Relaxed surfaces of YRh (Pm-3m)

Miller indices refer to the conventional cell with roughly a = 3.4 Å. A slab's termination, or an adsorbate's site, needn't be the most stable one. Unless it was free, the lattice is the bulk crystal's, which may come from another functional.

A (110) slab (6 Rh and 6 Y atoms), relaxed in r2SCAN:
12
Lattice="3.4161 0 0 0 4.8311 0 0 0 27.3779" pbc="T T F"
Y 0 0 7.588
Rh 1.708 2.416 7.864
Rh 1.708 0 10.001
Y 0 2.416 10.063
Y 0 0 12.468
Rh 1.708 2.416 12.516
Rh 1.708 0 14.862
Y 0 2.416 14.91
Y 0 0 17.315
Rh 1.708 2.416 17.377
Rh 1.708 0 19.514
Y 0 2.416 19.79

A (211) slab (22 Rh and 22 Y atoms), relaxed in r2SCAN:
44
Lattice="5.9169 0 0 0 9.6623 0 0 0 30.641" pbc="T T F"
Y 0.338 9.66 7.783
Rh 3.446 9.661 8.114
Y 4.039 2.509 8.965
Y 4.033 7.148 8.96
Rh 1.053 2.217 9.255
Rh 1.06 7.437 9.256
Y 1.746 4.826 10.246
Rh 5.059 0 10.482
Rh 4.753 4.827 10.504
Y 2.13 0.001 10.569
Y 5.909 2.407 11.846
Rh 2.973 2.469 11.815
Rh 2.978 7.193 11.81
Y 5.902 7.254 11.829
Rh 0.963 4.826 13.198
Y 3.889 4.829 13.174
Rh 0.995 0.006 13.278
Y 3.983 0.001 13.279
Y 1.986 2.426 14.636
Rh 4.933 2.418 14.639
Y 1.956 7.236 14.591
Rh 4.928 7.242 14.636
Rh 2.962 0.004 16.005
Rh 2.956 4.828 16.002
Y 5.903 4.821 16.005
Y 0.016 0.011 16.05
Rh 1.009 2.421 17.443
Rh 0.977 7.241 17.363
Y 3.907 7.245 17.362
Y 4 2.418 17.467
Rh 4.912 0.054 18.831
Y 1.981 4.84 18.795
Rh 4.916 4.778 18.826
Y 1.987 9.655 18.812
Rh 3.136 2.42 20.137
Y 5.759 7.246 20.071
Rh 2.831 7.247 20.159
Y 0.227 2.421 20.395
Rh 0.919 5.03 21.385
Rh 0.912 9.472 21.385
Y 3.856 0.099 21.681
Y 3.85 4.738 21.676
Rh 4.443 7.248 22.527
Y 1.634 7.249 22.858

A (221) slab (28 Rh and 28 Y atoms), relaxed in r2SCAN:
56
Lattice="7.6387 0 0 -3.0555 9.1665 0 0 0 31.242" pbc="T T F"
Y 4.531 9.148 7.825
Rh 0.867 2.457 8.544
Rh -0.866 7.667 8.534
Y 3.188 1.008 8.697
Y 1.393 5.544 8.774
Rh 2.389 8.367 9.401
Rh 3.616 3.774 9.562
Y 4.662 6.408 9.805
Y 6.115 2.283 9.857
Rh 0.769 0.229 10.51
Rh -0.654 4.89 10.619
Y 1.547 3.004 11.145
Y 0.028 7.681 11.09
Rh 3.863 1.274 11.628
Rh 2.289 5.857 11.573
Y 3.105 8.659 12.093
Y 4.572 4.084 12.246
Rh -2.29 6.879 12.741
Rh 6.865 2.282 12.769
Y 1.53 0.492 13.364
Y 0.018 5.107 13.355
Rh 0.778 7.901 13.939
Rh 2.304 3.308 13.972
Y 4.604 1.499 14.456
Y 3.051 6.145 14.469
Rh 3.824 8.912 15.043
Rh 5.341 4.328 15.051
Y -0.002 2.552 15.621
Y -1.525 7.124 15.621
Rh 2.287 0.764 16.199
Rh 0.77 5.348 16.191
Y 3.06 3.531 16.773
Y 1.507 8.177 16.786
Rh 5.333 1.775 17.303
Rh 3.807 6.368 17.27
Y -0.002 0.017 17.878
Y 6.093 4.569 17.887
Rh 0.763 2.797 18.501
Rh -0.754 7.394 18.473
Y 1.539 5.592 18.996
Y 3.006 1.017 19.149
Rh 2.248 8.402 19.614
Rh 3.822 3.819 19.669
Y 4.564 6.671 20.097
Y 6.083 1.994 20.152
Rh -0.874 4.786 20.623
Rh 0.759 0.28 20.732
Y 1.449 3.267 21.437
Y -0.004 7.393 21.385
Rh 2.495 5.902 21.68
Rh 3.722 1.309 21.841
Y 4.718 4.132 22.468
Y 2.923 8.668 22.545
Rh -0.662 2.008 22.708
Rh -2.395 7.219 22.698
Y 1.58 0.528 23.417

A (111) slab (16 Rh and 16 Y atoms), relaxed in r2SCAN:
32
Lattice="4.8311 0 0 0 8.3678 0 0 0 31.0785" pbc="T T F"
Rh 0 0.025 8.171
Y 0 2.729 8.601
Y 2.416 7.025 8.584
Rh 2.416 1.429 9.644
Rh 0 5.546 9.669
Y 2.416 4.197 10.564
Y 0 8.351 10.719
Rh 0 2.807 11.542
Rh 2.416 6.952 11.592
Y 2.416 1.415 12.568
Y 0 5.554 12.56
Rh 0 0.006 13.636
Rh 2.416 4.174 13.552
Y 2.416 6.972 14.538
Y 0 2.788 14.556
Rh 2.416 1.399 15.545
Rh 0 5.574 15.534
Y 0 0.001 16.541
Y 2.416 4.185 16.522
Rh 2.416 6.967 17.443
Rh 0 2.799 17.527
Y 2.416 1.419 18.519
Y 0 5.558 18.51
Rh 0 0.022 19.486
Rh 2.416 4.166 19.536
Y 2.416 6.99 20.36
Y 0 2.776 20.515
Rh 2.416 1.427 21.41
Rh 0 5.544 21.435
Y 2.416 4.245 22.477
Y 0 8.316 22.494
Rh 2.416 6.948 22.908
